Relaxed structures from a DFT study of the reaction N-AlMe(OiPr)* + N → N-Al(OiPr)(CH2)* + NH (hydrogen abstraction by a radical; following N-H* + AlMe2(OiPr) → N-AlMe(OiPr)* + CH4; the grafted Al is bonded to one N and one NH2 of the surface) on AlN(10-10), with one NH2 on each top Al and one H on each top N

They can include metastable forms, forms that only their symmetry keeps from distorting, and reference structures, such as a clean host or a free molecule. Many lattices were held, and may come from another functional. Learned potentials proposed many of the starting structures, and made any amorphous part.

A slab (49 Al, 4 C, 44 H, 60 N and 1 O atoms, net moment 1 μB), relaxed in r2SCAN+rVV10 with the first 72 atoms held:
158
Lattice="10.556 0 0 -4.6852 8.7729 0 0 0 30" pbc="T T F"
H 1.182 0.505 6
H 3.92 1.971 6
H 6.657 3.428 6
H -1.161 4.895 6
H 1.577 6.352 6
H 4.315 7.818 6
H 2.739 0.37 6.476
H 5.476 1.83 6.475
H 8.215 3.294 6.476
H 0.396 4.754 6.476
H 3.135 6.218 6.476
H 5.872 7.679 6.476
N 1.778 0.233 6.77
N 4.515 1.695 6.77
N 7.253 3.156 6.77
N -0.566 4.62 6.77
N 2.173 6.081 6.771
N 4.91 7.544 6.77
H 8.093 1.277 7.665
H 0.274 2.738 7.665
H 3.012 4.201 7.665
H 5.75 5.662 7.665
H -2.068 7.125 7.665
H 0.67 8.586 7.665
Al 1.391 0.721 8.49
Al 4.128 2.183 8.49
Al 6.866 3.645 8.49
Al -0.952 5.107 8.49
Al 1.786 6.569 8.49
Al 4.524 8.031 8.49
N 8.298 0.921 8.608
N 0.48 2.384 8.607
N 3.218 3.846 8.607
N 5.956 5.308 8.607
N -1.863 6.77 8.607
N 0.875 8.232 8.607
N 3.023 0.95 9.423
N 5.761 2.412 9.423
N -2.057 3.875 9.423
N 0.681 5.337 9.423
N 3.418 6.799 9.423
N -4.4 8.261 9.423
Al 6.633 0.752 9.457
Al 9.371 2.214 9.457
Al 1.553 3.676 9.457
Al 4.29 5.138 9.457
Al 7.028 6.6 9.457
Al -0.79 8.062 9.457
Al 0.003 0.001 11.213
N 6.924 0.212 11.232
Al 2.741 1.463 11.213
N -0.894 1.674 11.232
Al 5.479 2.925 11.213
N 1.844 3.136 11.232
Al -2.339 4.387 11.213
N 4.581 4.598 11.232
Al 0.398 5.849 11.213
N -3.237 6.06 11.232
Al 3.136 7.311 11.213
N -0.499 7.522 11.232
Al 5.278 0.001 12.131
N 1.648 0.214 12.116
Al 8.016 1.463 12.131
N 4.386 1.676 12.116
Al 0.198 2.925 12.131
N 7.124 3.138 12.116
Al 2.936 4.387 12.131
N -0.694 4.6 12.116
Al 5.673 5.849 12.131
N 2.043 6.062 12.116
Al -2.145 7.311 12.131
N 4.781 7.524 12.116
Al 1.373 0.735 13.905
N 8.296 0.943 13.917
Al 4.109 2.193 13.908
N 0.476 2.407 13.916
Al 6.844 3.656 13.906
N 3.214 3.866 13.919
Al -0.972 5.118 13.908
N 5.951 5.33 13.915
Al 1.766 6.579 13.904
N -1.867 6.79 13.918
Al 4.505 8.041 13.906
N 0.87 8.253 13.916
Al 6.647 0.735 14.807
N 3.015 0.944 14.809
Al -1.169 2.197 14.814
N 5.754 2.407 14.804
Al 1.569 3.651 14.818
N -2.067 3.868 14.806
Al 4.31 5.113 14.817
N 0.679 5.329 14.808
Al 7.042 6.578 14.816
N 3.41 6.786 14.803
Al -0.778 8.043 14.812
N -4.401 8.255 14.8
Al -0.001 0.032 16.57
N 6.923 0.206 16.591
Al 2.764 1.494 16.6
N -0.881 1.684 16.599
Al 5.448 2.922 16.597
N 1.841 3.134 16.606
Al 8.187 4.404 16.584
N 4.592 4.598 16.603
Al 0.39 5.866 16.583
N 7.307 6.059 16.604
Al 3.124 7.328 16.576
N -0.496 7.52 16.601
N 1.668 0.196 17.426
N 7.133 3.103 17.424
N -0.699 4.591 17.418
N 4.791 7.526 17.401
Al 5.267 0.027 17.462
Al 8.039 1.43 17.514
N 4.384 1.682 17.487
Al 0.201 2.931 17.531
Al 2.973 4.331 17.519
Al 5.662 5.853 17.538
N 2.067 6.02 17.454
Al -2.134 7.276 17.522
H 4.55 7.869 18.343
H 1.539 0.453 18.409
H 6.945 3.31 18.414
H -0.865 4.977 18.36
H 1.896 6.349 18.409
N 8.342 0.834 19.222
N -1.875 6.708 19.244
N 0.422 2.678 19.317
N 3.282 3.686 19.253
N 5.721 5.517 19.313
N 0.686 8.627 19.303
Al 4.311 1.902 19.415
H -2.638 6.1 19.543
H 9.248 1.134 19.574
H 2.373 3.566 19.706
H 5.85 4.608 19.747
H 0.153 7.876 19.731
H 1.615 8.609 19.713
H 0.947 1.961 19.797
H 3.821 4.378 19.777
H 7.666 1.162 19.903
H -0.192 3.125 19.986
H 5.757 6.248 20.01
H -1.788 7.411 19.97
O 5.786 2.658 20.074
C 3.042 1.084 20.704
H 8.283 2.976 20.792
H 3.252 0.158 21.248
H 2.227 1.61 21.216
C 6.239 2.607 21.415
H 7.425 4.417 21.355
C 7.568 3.346 21.531
H 6.399 1.55 21.704
H 5.044 4.259 22.125
H 4.268 2.67 22.32
C 5.22 3.207 22.377
H 8 3.219 22.528
H 5.584 3.16 23.408

A slab (49 Al, 4 C, 44 H, 60 N and 1 O atoms, net moment 1 μB), relaxed in r2SCAN+rVV10 with the first 72 atoms held:
158
Lattice="10.556 0 0 -4.6852 8.7729 0 0 0 30" pbc="T T F"
H 1.182 0.505 6
H 3.92 1.971 6
H 6.657 3.428 6
H -1.161 4.895 6
H 1.577 6.352 6
H 4.315 7.818 6
H 2.739 0.37 6.476
H 5.476 1.83 6.475
H 8.215 3.294 6.476
H 0.396 4.754 6.476
H 3.135 6.218 6.476
H 5.872 7.679 6.476
N 1.778 0.233 6.77
N 4.515 1.695 6.77
N 7.253 3.156 6.77
N -0.566 4.62 6.77
N 2.173 6.081 6.771
N 4.91 7.544 6.77
H 8.093 1.277 7.665
H 0.274 2.738 7.665
H 3.012 4.201 7.665
H 5.75 5.662 7.665
H -2.068 7.125 7.665
H 0.67 8.586 7.665
Al 1.391 0.721 8.49
Al 4.128 2.183 8.49
Al 6.866 3.645 8.49
Al -0.952 5.107 8.49
Al 1.786 6.569 8.49
Al 4.524 8.031 8.49
N 8.298 0.921 8.608
N 0.48 2.384 8.607
N 3.218 3.846 8.607
N 5.956 5.308 8.607
N -1.863 6.77 8.607
N 0.875 8.232 8.607
N 3.023 0.95 9.423
N 5.761 2.412 9.423
N -2.057 3.875 9.423
N 0.681 5.337 9.423
N 3.418 6.799 9.423
N -4.4 8.261 9.423
Al 6.633 0.752 9.457
Al 9.371 2.214 9.457
Al 1.553 3.676 9.457
Al 4.29 5.138 9.457
Al 7.028 6.6 9.457
Al -0.79 8.062 9.457
Al 0.003 0.001 11.213
N 6.924 0.212 11.232
Al 2.741 1.463 11.213
N -0.894 1.674 11.232
Al 5.479 2.925 11.213
N 1.844 3.136 11.232
Al -2.339 4.387 11.213
N 4.581 4.598 11.232
Al 0.398 5.849 11.213
N -3.237 6.06 11.232
Al 3.136 7.311 11.213
N -0.499 7.522 11.232
Al 5.278 0.001 12.131
N 1.648 0.214 12.116
Al 8.016 1.463 12.131
N 4.386 1.676 12.116
Al 0.198 2.925 12.131
N 7.124 3.138 12.116
Al 2.936 4.387 12.131
N -0.694 4.6 12.116
Al 5.673 5.849 12.131
N 2.043 6.062 12.116
Al -2.145 7.311 12.131
N 4.781 7.524 12.116
Al 1.377 0.736 13.908
N 8.293 0.944 13.92
Al 4.108 2.193 13.91
N 0.477 2.406 13.916
Al 6.842 3.654 13.907
N 3.214 3.866 13.919
Al -0.975 5.117 13.905
N 5.952 5.329 13.914
Al 1.765 6.579 13.9
N -1.865 6.793 13.92
Al 4.505 8.045 13.903
N 0.87 8.254 13.918
Al 6.643 0.735 14.816
N 3.019 0.948 14.822
Al -1.169 2.198 14.816
N 5.749 2.406 14.813
Al 1.568 3.648 14.816
N 8.485 3.866 14.8
Al 4.312 5.114 14.813
N 0.676 5.327 14.795
Al -3.515 6.58 14.813
N 3.413 6.788 14.792
Al -0.776 8.047 14.82
N -4.4 8.257 14.795
Al -0.001 0.033 16.565
N 6.915 0.22 16.602
Al 2.773 1.477 16.62
N -0.874 1.686 16.602
Al 5.454 2.913 16.607
N 1.855 3.123 16.607
Al 8.19 4.406 16.579
N 4.593 4.593 16.605
Al 0.38 5.878 16.564
N 7.301 6.06 16.6
Al 3.114 7.342 16.558
N -0.5 7.537 16.609
N 1.664 0.179 17.438
N 7.137 3.109 17.43
N -0.687 4.58 17.386
N 2.055 6.038 17.405
N 4.781 7.53 17.382
Al 5.284 0.002 17.545
Al 8.044 1.435 17.518
Al 0.211 2.935 17.533
Al 2.943 4.383 17.471
Al 5.658 5.866 17.525
Al -2.129 7.261 17.528
N 4.391 1.683 17.559
H -0.915 4.992 18.31
H 1.82 6.405 18.341
H 4.544 7.886 18.322
H 1.51 0.454 18.413
H 6.957 3.317 18.421
N 8.4 0.851 19.22
N -1.816 6.603 19.194
N 0.974 8.157 19.233
N 0.471 2.701 19.323
N 3.247 3.881 19.259
N 5.678 5.607 19.323
Al 4.198 2.201 19.383
H 9.291 1.19 19.577
H 1.923 8.307 19.563
H 2.338 3.812 19.724
H 3.822 4.621 19.68
H 1.074 2.043 19.807
H 5.952 4.753 19.793
H -2.577 6.267 19.768
H -1.009 6.831 19.757
H 7.699 1.084 19.914
H -0.174 3.098 19.994
H 5.716 6.387 19.966
H 0.355 8.32 20.019
O 5.756 2.675 20.059
H 2.735 0.03 20.296
C 3.073 1.049 20.504
H 8.242 2.834 20.898
H 7.477 4.377 21.303
C 6.144 2.674 21.423
H 2.71 1.37 21.486
C 7.521 3.314 21.562
H 6.208 1.627 21.773
H 5.067 4.46 21.998
H 4.144 2.962 22.228
C 5.137 3.41 22.301
H 7.884 3.232 22.591
H 5.445 3.378 23.351

A slab (49 Al, 4 C, 44 H, 60 N and 1 O atoms, net moment 1 μB), relaxed in r2SCAN+rVV10 with the first 72 atoms held:
158
Lattice="10.556 0 0 -4.6852 8.7729 0 0 0 30" pbc="T T F"
H 1.182 0.505 6
H 3.92 1.971 6
H 6.657 3.428 6
H -1.161 4.895 6
H 1.577 6.352 6
H 4.315 7.818 6
H 2.739 0.37 6.476
H 5.476 1.83 6.475
H 8.215 3.294 6.476
H 0.396 4.754 6.476
H 3.135 6.218 6.476
H 5.872 7.679 6.476
N 1.778 0.233 6.77
N 4.515 1.695 6.77
N 7.253 3.156 6.77
N -0.566 4.62 6.77
N 2.173 6.081 6.771
N 4.91 7.544 6.77
H 8.093 1.277 7.665
H 0.274 2.738 7.665
H 3.012 4.201 7.665
H 5.75 5.662 7.665
H -2.068 7.125 7.665
H 0.67 8.586 7.665
Al 1.391 0.721 8.49
Al 4.128 2.183 8.49
Al 6.866 3.645 8.49
Al -0.952 5.107 8.49
Al 1.786 6.569 8.49
Al 4.524 8.031 8.49
N 8.298 0.921 8.608
N 0.48 2.384 8.607
N 3.218 3.846 8.607
N 5.956 5.308 8.607
N -1.863 6.77 8.607
N 0.875 8.232 8.607
N 3.023 0.95 9.423
N 5.761 2.412 9.423
N -2.057 3.875 9.423
N 0.681 5.337 9.423
N 3.418 6.799 9.423
N -4.4 8.261 9.423
Al 6.633 0.752 9.457
Al 9.371 2.214 9.457
Al 1.553 3.676 9.457
Al 4.29 5.138 9.457
Al 7.028 6.6 9.457
Al -0.79 8.062 9.457
Al 0.003 0.001 11.213
N 6.924 0.212 11.232
Al 2.741 1.463 11.213
N -0.894 1.674 11.232
Al 5.479 2.925 11.213
N 1.844 3.136 11.232
Al -2.339 4.387 11.213
N 4.581 4.598 11.232
Al 0.398 5.849 11.213
N -3.237 6.06 11.232
Al 3.136 7.311 11.213
N -0.499 7.522 11.232
Al 5.278 0.001 12.131
N 1.648 0.214 12.116
Al 8.016 1.463 12.131
N 4.386 1.676 12.116
Al 0.198 2.925 12.131
N 7.124 3.138 12.116
Al 2.936 4.387 12.131
N -0.694 4.6 12.116
Al 5.673 5.849 12.131
N 2.043 6.062 12.116
Al -2.145 7.311 12.131
N 4.781 7.524 12.116
Al 1.375 0.735 13.909
N 8.293 0.944 13.92
Al 4.107 2.193 13.91
N 0.477 2.405 13.915
Al 6.84 3.653 13.907
N 3.215 3.866 13.919
Al -0.975 5.117 13.904
N 5.951 5.329 13.914
Al 1.766 6.58 13.901
N -1.866 6.793 13.919
Al 4.504 8.045 13.904
N 0.87 8.254 13.918
Al 6.643 0.735 14.818
N 3.018 0.947 14.821
Al -1.169 2.197 14.816
N 5.747 2.406 14.815
Al 1.568 3.648 14.815
N 8.484 3.865 14.797
Al 4.311 5.115 14.814
N 0.677 5.326 14.793
Al -3.516 6.581 14.812
N 3.414 6.789 14.797
Al -0.776 8.046 14.818
N -4.403 8.257 14.801
Al -0.001 0.03 16.573
N 6.919 0.221 16.604
Al 2.772 1.474 16.62
N -0.874 1.684 16.602
Al 5.447 2.912 16.609
N 1.855 3.121 16.607
Al 8.189 4.409 16.572
N 4.59 4.593 16.606
Al 0.381 5.877 16.561
N 7.3 6.062 16.598
Al 3.115 7.341 16.565
N -0.5 7.536 16.605
N 1.665 0.177 17.441
N 7.131 3.115 17.423
N -0.69 4.58 17.377
N 2.054 6.036 17.406
N 4.781 7.527 17.404
Al 8.044 1.444 17.517
Al 0.21 2.936 17.531
Al 2.94 4.381 17.473
Al 5.663 5.856 17.528
Al -2.127 7.26 17.527
Al 0.599 8.772 17.543
N 4.389 1.679 17.561
H -0.911 4.99 18.303
H 1.813 6.411 18.34
H 4.549 7.87 18.347
H 1.522 0.455 18.417
H 6.965 3.328 18.414
N 8.361 0.936 19.248
N -1.801 6.603 19.191
N 0.986 8.136 19.221
N 0.479 2.732 19.322
N 3.257 3.88 19.258
N 5.717 5.561 19.322
Al 4.166 2.178 19.389
H 1.919 8.379 19.548
H 9.271 1.221 19.598
H 2.352 3.834 19.734
H 3.851 4.61 19.669
H -0.98 6.821 19.738
H 1.076 2.065 19.801
H 6.008 4.702 19.776
H -2.543 6.25 19.779
H 7.669 1.288 19.903
H -0.207 3.077 19.981
H 5.792 6.331 19.974
H 0.361 8.293 20.003
O 5.716 2.565 20.124
H 2.715 0.003 20.328
C 2.997 1.047 20.483
H 2.601 1.406 21.44
C 6.05 2.682 21.499
H 7.055 3.137 21.54
H 6.828 0.655 21.682
H 5.029 4.585 21.778
H 5.134 0.845 22.172
C 6.121 1.32 22.182
C 5.088 3.6 22.247
H 4.083 3.165 22.264
H 6.441 1.433 23.223
H 5.413 3.735 23.283

A slab (49 Al, 4 C, 44 H, 60 N and 1 O atoms, net moment 1 μB), relaxed in r2SCAN+rVV10 with the first 72 atoms held:
158
Lattice="10.556 0 0 -4.6852 8.7729 0 0 0 30" pbc="T T F"
H 1.182 0.505 6
H 3.92 1.971 6
H 6.657 3.428 6
H -1.161 4.895 6
H 1.577 6.352 6
H 4.315 7.818 6
H 2.739 0.37 6.476
H 5.476 1.83 6.475
H 8.215 3.294 6.476
H 0.396 4.754 6.476
H 3.135 6.218 6.476
H 5.872 7.679 6.476
N 1.778 0.233 6.77
N 4.515 1.695 6.77
N 7.253 3.156 6.77
N -0.566 4.62 6.77
N 2.173 6.081 6.771
N 4.91 7.544 6.77
H 8.093 1.277 7.665
H 0.274 2.738 7.665
H 3.012 4.201 7.665
H 5.75 5.662 7.665
H -2.068 7.125 7.665
H 0.67 8.586 7.665
Al 1.391 0.721 8.49
Al 4.128 2.183 8.49
Al 6.866 3.645 8.49
Al -0.952 5.107 8.49
Al 1.786 6.569 8.49
Al 4.524 8.031 8.49
N 8.298 0.921 8.608
N 0.48 2.384 8.607
N 3.218 3.846 8.607
N 5.956 5.308 8.607
N -1.863 6.77 8.607
N 0.875 8.232 8.607
N 3.023 0.95 9.423
N 5.761 2.412 9.423
N -2.057 3.875 9.423
N 0.681 5.337 9.423
N 3.418 6.799 9.423
N -4.4 8.261 9.423
Al 6.633 0.752 9.457
Al 9.371 2.214 9.457
Al 1.553 3.676 9.457
Al 4.29 5.138 9.457
Al 7.028 6.6 9.457
Al -0.79 8.062 9.457
Al 0.003 0.001 11.213
N 6.924 0.212 11.232
Al 2.741 1.463 11.213
N -0.894 1.674 11.232
Al 5.479 2.925 11.213
N 1.844 3.136 11.232
Al -2.339 4.387 11.213
N 4.581 4.598 11.232
Al 0.398 5.849 11.213
N -3.237 6.06 11.232
Al 3.136 7.311 11.213
N -0.499 7.522 11.232
Al 5.278 0.001 12.131
N 1.648 0.214 12.116
Al 8.016 1.463 12.131
N 4.386 1.676 12.116
Al 0.198 2.925 12.131
N 7.124 3.138 12.116
Al 2.936 4.387 12.131
N -0.694 4.6 12.116
Al 5.673 5.849 12.131
N 2.043 6.062 12.116
Al -2.145 7.311 12.131
N 4.781 7.524 12.116
Al 1.377 0.736 13.908
N 8.293 0.945 13.921
Al 4.108 2.193 13.91
N 0.477 2.406 13.916
Al 6.842 3.654 13.907
N 3.215 3.866 13.919
Al -0.975 5.117 13.905
N 5.952 5.329 13.914
Al 1.765 6.58 13.9
N -1.865 6.794 13.919
Al 4.505 8.045 13.903
N 0.87 8.254 13.918
Al 6.643 0.735 14.817
N 3.019 0.948 14.822
Al -1.169 2.199 14.817
N 5.749 2.406 14.813
Al 1.569 3.649 14.816
N 8.485 3.867 14.8
Al 4.312 5.115 14.813
N 0.676 5.327 14.795
Al -3.514 6.58 14.813
N 3.412 6.788 14.792
Al -0.775 8.047 14.82
N -4.4 8.258 14.795
Al -0.001 0.034 16.565
N 6.915 0.22 16.603
Al 2.774 1.478 16.62
N -0.874 1.688 16.603
Al 5.454 2.913 16.607
N 1.856 3.124 16.608
Al 8.191 4.406 16.579
N 4.593 4.594 16.606
Al 0.38 5.878 16.565
N 7.302 6.06 16.6
Al 3.114 7.343 16.558
N -0.5 7.538 16.609
N 1.664 0.18 17.437
N 7.137 3.109 17.428
N -0.687 4.581 17.388
N 2.055 6.039 17.407
N 4.781 7.531 17.38
Al 5.283 0.005 17.545
Al 8.044 1.435 17.519
Al 0.212 2.936 17.534
Al 2.944 4.383 17.473
Al 5.658 5.868 17.524
Al -2.129 7.262 17.527
N 4.39 1.685 17.558
H -0.915 4.993 18.311
H 1.821 6.406 18.343
H 4.545 7.887 18.321
H 1.509 0.455 18.411
H 6.952 3.314 18.419
N 8.409 0.85 19.219
N -1.813 6.609 19.194
N 0.967 8.167 19.237
N 0.477 2.693 19.321
N 3.259 3.889 19.261
N 5.675 5.612 19.324
Al 4.204 2.206 19.383
H 9.302 1.187 19.57
H 1.913 8.317 19.572
H 2.357 3.832 19.74
H 3.845 4.63 19.668
H 1.099 2.049 19.799
H 5.964 4.76 19.789
H -2.567 6.269 19.774
H -1 6.834 19.75
H 7.715 1.074 19.923
O 5.765 2.685 20.044
H -0.152 3.098 20.003
H 5.753 6.395 19.96
H 0.342 8.327 20.019
H 2.722 0.045 20.293
C 3.078 1.056 20.506
H 8.254 2.971 20.729
H 7.458 4.441 21.312
C 6.214 2.668 21.388
H 2.728 1.374 21.494
C 7.567 3.365 21.482
H 6.339 1.617 21.707
H 5.076 4.384 22.043
H 4.246 2.835 22.295
C 5.215 3.336 22.328
H 8.011 3.223 22.471
H 5.576 3.307 23.36

A slab (49 Al, 4 C, 44 H, 60 N and 1 O atoms, net moment 1 μB), relaxed in r2SCAN+rVV10 with the first 72 atoms held:
158
Lattice="10.556 0 0 -4.6852 8.7729 0 0 0 30" pbc="T T F"
H 1.182 0.505 6
H 3.92 1.971 6
H 6.657 3.428 6
H -1.161 4.895 6
H 1.577 6.352 6
H 4.315 7.818 6
H 2.739 0.37 6.476
H 5.476 1.83 6.475
H 8.215 3.294 6.476
H 0.396 4.754 6.476
H 3.135 6.218 6.476
H 5.872 7.679 6.476
N 1.778 0.233 6.77
N 4.515 1.695 6.77
N 7.253 3.156 6.77
N -0.566 4.62 6.77
N 2.173 6.081 6.771
N 4.91 7.544 6.77
H 8.093 1.277 7.665
H 0.274 2.738 7.665
H 3.012 4.201 7.665
H 5.75 5.662 7.665
H -2.068 7.125 7.665
H 0.67 8.586 7.665
Al 1.391 0.721 8.49
Al 4.128 2.183 8.49
Al 6.866 3.645 8.49
Al -0.952 5.107 8.49
Al 1.786 6.569 8.49
Al 4.524 8.031 8.49
N 8.298 0.921 8.608
N 0.48 2.384 8.607
N 3.218 3.846 8.607
N 5.956 5.308 8.607
N -1.863 6.77 8.607
N 0.875 8.232 8.607
N 3.023 0.95 9.423
N 5.761 2.412 9.423
N -2.057 3.875 9.423
N 0.681 5.337 9.423
N 3.418 6.799 9.423
N -4.4 8.261 9.423
Al 6.633 0.752 9.457
Al 9.371 2.214 9.457
Al 1.553 3.676 9.457
Al 4.29 5.138 9.457
Al 7.028 6.6 9.457
Al -0.79 8.062 9.457
Al 0.003 0.001 11.213
N 6.924 0.212 11.232
Al 2.741 1.463 11.213
N -0.894 1.674 11.232
Al 5.479 2.925 11.213
N 1.844 3.136 11.232
Al -2.339 4.387 11.213
N 4.581 4.598 11.232
Al 0.398 5.849 11.213
N -3.237 6.06 11.232
Al 3.136 7.311 11.213
N -0.499 7.522 11.232
Al 5.278 0.001 12.131
N 1.648 0.214 12.116
Al 8.016 1.463 12.131
N 4.386 1.676 12.116
Al 0.198 2.925 12.131
N 7.124 3.138 12.116
Al 2.936 4.387 12.131
N -0.694 4.6 12.116
Al 5.673 5.849 12.131
N 2.043 6.062 12.116
Al -2.145 7.311 12.131
N 4.781 7.524 12.116
Al 1.376 0.736 13.908
N 8.293 0.944 13.921
Al 4.108 2.193 13.91
N 0.476 2.406 13.916
Al 6.841 3.654 13.907
N 3.214 3.866 13.919
Al -0.976 5.117 13.905
N 5.951 5.329 13.914
Al 1.765 6.58 13.9
N -1.866 6.794 13.92
Al 4.505 8.045 13.903
N 0.87 8.254 13.918
Al 6.642 0.735 14.817
N 3.018 0.948 14.822
Al -1.169 2.198 14.816
N 5.748 2.407 14.814
Al 1.568 3.649 14.815
N 8.484 3.866 14.799
Al 4.311 5.115 14.813
N 0.676 5.327 14.794
Al -3.515 6.581 14.813
N 3.412 6.789 14.793
Al -0.776 8.047 14.82
N -4.401 8.258 14.797
Al -0.002 0.032 16.568
N 6.914 0.221 16.604
Al 2.772 1.478 16.619
N -0.875 1.686 16.603
Al 5.452 2.914 16.607
N 1.853 3.124 16.607
Al 8.189 4.408 16.577
N 4.591 4.593 16.605
Al 0.38 5.879 16.563
N 7.299 6.061 16.6
Al 3.114 7.344 16.56
N -0.501 7.538 16.609
N 1.664 0.179 17.44
N 7.135 3.111 17.428
N -0.689 4.582 17.382
N 2.054 6.039 17.406
N 4.78 7.53 17.386
Al 5.282 0.004 17.543
Al 8.042 1.437 17.519
Al 0.208 2.937 17.53
Al 2.942 4.384 17.471
Al 5.657 5.864 17.527
Al -2.13 7.261 17.526
N 4.388 1.684 17.557
H -0.917 4.995 18.306
H 1.818 6.409 18.341
H 4.544 7.884 18.327
H 1.518 0.451 18.416
H 6.955 3.322 18.419
N 8.396 0.862 19.224
N -1.823 6.596 19.191
N 0.966 8.163 19.234
N 0.463 2.714 19.322
N 3.237 3.877 19.258
N 5.681 5.591 19.322
Al 4.188 2.197 19.382
H 9.288 1.2 19.579
H 1.905 8.332 19.58
H 2.322 3.803 19.711
H 3.802 4.616 19.691
H -2.584 6.227 19.747
H 1.05 2.046 19.81
H 5.929 4.724 19.784
H -1.023 6.811 19.768
H 7.698 1.096 19.92
H -0.186 3.115 19.987
H 5.752 6.362 19.973
H 0.331 8.294 20.012
O 5.739 2.671 20.068
H 2.764 0.005 20.315
C 3.044 1.048 20.486
H 8.219 2.954 20.81
H 2.592 1.408 21.417
C 6.166 2.631 21.419
H 7.396 4.416 21.376
C 7.511 3.34 21.546
H 6.297 1.575 21.72
H 4.996 4.321 22.081
H 4.185 2.757 22.303
C 5.147 3.271 22.355
H 7.931 3.199 22.545
H 5.495 3.236 23.392
